Relaxed surfaces of Cu2IrO5 (C2/c)

Miller indices refer to the conventional cell with roughly a = 9.8 Å, b = 5.4 Å, c = 7.1 Å, beta = 112.3°. A slab's termination, or an adsorbate's site, needn't be the most stable one. Unless it was free, the lattice is the bulk crystal's, which may come from another functional.

A (100) slab with H2O added as an adsorbate (Cu16H2Ir8O41, net moment 0.3 μB), relaxed in r2SCAN with the first 32 atoms held:
67
Lattice="6.9766 0 0 0.1549 10.5612 0 0 0 22.2303" pbc="T T F"
O 4.604 1.65 6.012
O 1.132 3.457 6.009
O 4.682 6.93 6.011
O 1.209 8.737 6.009
Cu 0.38 5.138 6.485
Cu 3.875 5.256 6.481
Cu 0.457 10.419 6.485
Cu 3.952 10.537 6.481
O 2.033 0.811 6.598
O 5.563 4.284 6.602
O 2.111 6.092 6.597
O 5.64 9.565 6.602
O 6.811 1.584 7.51
Ir 5.051 2.519 7.536
Ir 1.565 2.582 7.532
O 3.328 3.521 7.525
O 6.889 6.864 7.51
Ir 5.129 7.799 7.536
Ir 1.642 7.863 7.532
O 3.405 8.801 7.525
O 4.571 0.836 8.555
O 1.128 4.278 8.558
O 4.648 6.116 8.554
O 1.206 9.558 8.558
Cu 6.339 5.118 8.878
Cu 2.852 5.256 8.868
Cu 6.416 10.398 8.878
Cu 2.929 10.536 8.868
O 1.967 1.726 9.131
O 5.472 3.389 9.135
O 2.044 7.007 9.131
O 5.55 8.669 9.135
O 6.701 0.797 10.537
O 3.201 4.36 10.562
O 6.655 6.047 10.624
O 3.242 9.619 10.553
Cu 5.833 2.505 10.858
Cu 2.334 2.626 10.86
Cu 2.404 7.893 10.872
Cu 5.853 7.784 10.977
O 4.026 1.602 11.166
O 0.56 3.49 11.164
O 4.081 6.902 11.216
O 0.638 8.743 11.171
O 5.437 9.572 12.026
Ir 0.192 10.453 12.131
O 1.785 0.867 12.222
O 5.321 4.209 12.2
Ir 0.108 5.164 12.211
Ir 3.591 5.214 12.177
O 1.837 6.162 12.213
Ir 3.692 10.492 12.151
O 6.538 1.653 13.095
O 3.069 3.413 13.06
O 3.155 8.735 13.104
Cu 4.773 2.472 13.23
Cu 1.286 2.586 13.231
O 6.618 6.935 13.164
Cu 1.367 7.894 13.241
Cu 4.809 7.708 13.632
O 4.026 0.764 13.724
O 0.55 4.274 13.724
O 4.022 6.01 13.733
O 0.617 9.591 13.703
H 6.282 9.361 14.715
H 4.844 9.934 14.736
O 5.351 9.119 14.934

A (100) slab with H2O added as an adsorbate (Cu16H2Ir8O41, net moment 1.5 μB), relaxed in r2SCAN with the first 32 atoms held:
67
Lattice="6.9766 0 0 0.1549 10.5612 0 0 0 22.2303" pbc="T T F"
O 4.604 1.65 6.012
O 1.132 3.457 6.009
O 4.682 6.93 6.011
O 1.209 8.737 6.009
Cu 0.38 5.138 6.485
Cu 3.875 5.256 6.481
Cu 0.457 10.419 6.485
Cu 3.952 10.537 6.481
O 2.033 0.811 6.598
O 5.563 4.284 6.602
O 2.111 6.092 6.597
O 5.64 9.565 6.602
O 6.811 1.584 7.51
Ir 5.051 2.519 7.536
Ir 1.565 2.582 7.532
O 3.328 3.521 7.525
O 6.889 6.864 7.51
Ir 5.129 7.799 7.536
Ir 1.642 7.863 7.532
O 3.405 8.801 7.525
O 4.571 0.836 8.555
O 1.128 4.278 8.558
O 4.648 6.116 8.554
O 1.206 9.558 8.558
Cu 6.339 5.118 8.878
Cu 2.852 5.256 8.868
Cu 6.416 10.398 8.878
Cu 2.929 10.536 8.868
O 1.967 1.726 9.131
O 5.472 3.389 9.135
O 2.044 7.007 9.131
O 5.55 8.669 9.135
O 6.646 0.726 10.595
O 3.2 4.381 10.594
O 6.663 6.049 10.57
O 3.287 9.686 10.599
Cu 5.806 2.525 10.844
Cu 2.312 2.675 10.83
Cu 2.457 7.939 10.838
Cu 5.892 7.791 10.878
O 4.024 1.702 11.163
O 0.528 3.511 11.16
O 4.1 6.942 11.189
O 0.725 8.697 11.407
O 1.818 6.181 12.139
Ir 3.548 0.021 12.189
O 1.781 0.967 12.24
Ir 0.082 5.201 12.185
Ir 3.579 5.271 12.195
O 5.428 9.576 12.204
Ir 0.201 10.544 12.241
O 5.298 4.299 12.276
O 6.541 1.752 13.098
O 6.518 6.949 13.076
O 3.188 8.878 13.136
Cu 4.769 2.573 13.244
Cu 1.309 2.689 13.24
O 3.076 3.533 13.155
Cu 4.808 7.84 13.23
Cu 1.267 7.98 13.192
O 4.003 0.896 13.716
O 0.564 4.363 13.724
O 3.942 6.194 13.757
O 0.59 9.714 13.807
H 2.638 6.698 14.685
O 1.831 7.22 14.948
H 2.169 7.971 15.452

A (100) slab with NH3 added as an adsorbate (Cu16H3Ir8NO40, net moment 1.5 μB), relaxed in r2SCAN with the first 32 atoms held:
68
Lattice="6.9766 0 0 0.1549 10.5612 0 0 0 22.2303" pbc="T T F"
O 4.604 1.65 6.012
O 1.132 3.457 6.009
O 4.682 6.93 6.011
O 1.209 8.737 6.009
Cu 0.38 5.138 6.485
Cu 3.875 5.256 6.481
Cu 0.457 10.419 6.485
Cu 3.952 10.537 6.481
O 2.033 0.811 6.598
O 5.563 4.284 6.602
O 2.111 6.092 6.597
O 5.64 9.565 6.602
O 6.811 1.584 7.51
Ir 5.051 2.519 7.536
Ir 1.565 2.582 7.532
O 3.328 3.521 7.525
O 6.889 6.864 7.51
Ir 5.129 7.799 7.536
Ir 1.642 7.863 7.532
O 3.405 8.801 7.525
O 4.571 0.836 8.555
O 1.128 4.278 8.558
O 4.648 6.116 8.554
O 1.206 9.558 8.558
Cu 6.339 5.118 8.878
Cu 2.852 5.256 8.868
Cu 6.416 10.398 8.878
Cu 2.929 10.536 8.868
O 1.967 1.726 9.131
O 5.472 3.389 9.135
O 2.044 7.007 9.131
O 5.55 8.669 9.135
O 6.585 0.779 10.558
O 3.196 4.403 10.602
O 6.711 6.003 10.596
O 3.284 9.656 10.593
Cu 5.879 7.802 10.842
Cu 2.389 7.954 10.828
Cu 5.814 2.518 10.881
Cu 2.365 2.657 10.853
O 4.015 1.666 11.184
O 4.093 6.977 11.168
O 0.605 8.794 11.157
O 0.642 3.423 11.425
O 1.744 0.893 12.115
O 5.337 4.294 12.204
Ir 0.114 5.268 12.247
Ir 3.612 5.298 12.193
Ir 7.129 10.479 12.168
Ir 3.65 10.552 12.191
O 1.846 6.246 12.251
O 5.372 9.572 12.256
O 6.423 1.665 13.077
O 3.092 3.589 13.142
O 6.607 7.045 13.094
Cu 4.714 2.556 13.222
Cu 1.172 2.707 13.221
Cu 4.835 7.853 13.238
Cu 1.377 7.977 13.241
O 3.145 8.815 13.162
O 3.903 0.888 13.741
O 4.071 6.176 13.72
O 0.643 9.661 13.734
O 0.466 4.459 13.827
H 2.476 1.413 14.882
N 1.56 1.863 14.961
H 0.856 1.149 15.123
H 1.56 2.543 15.712
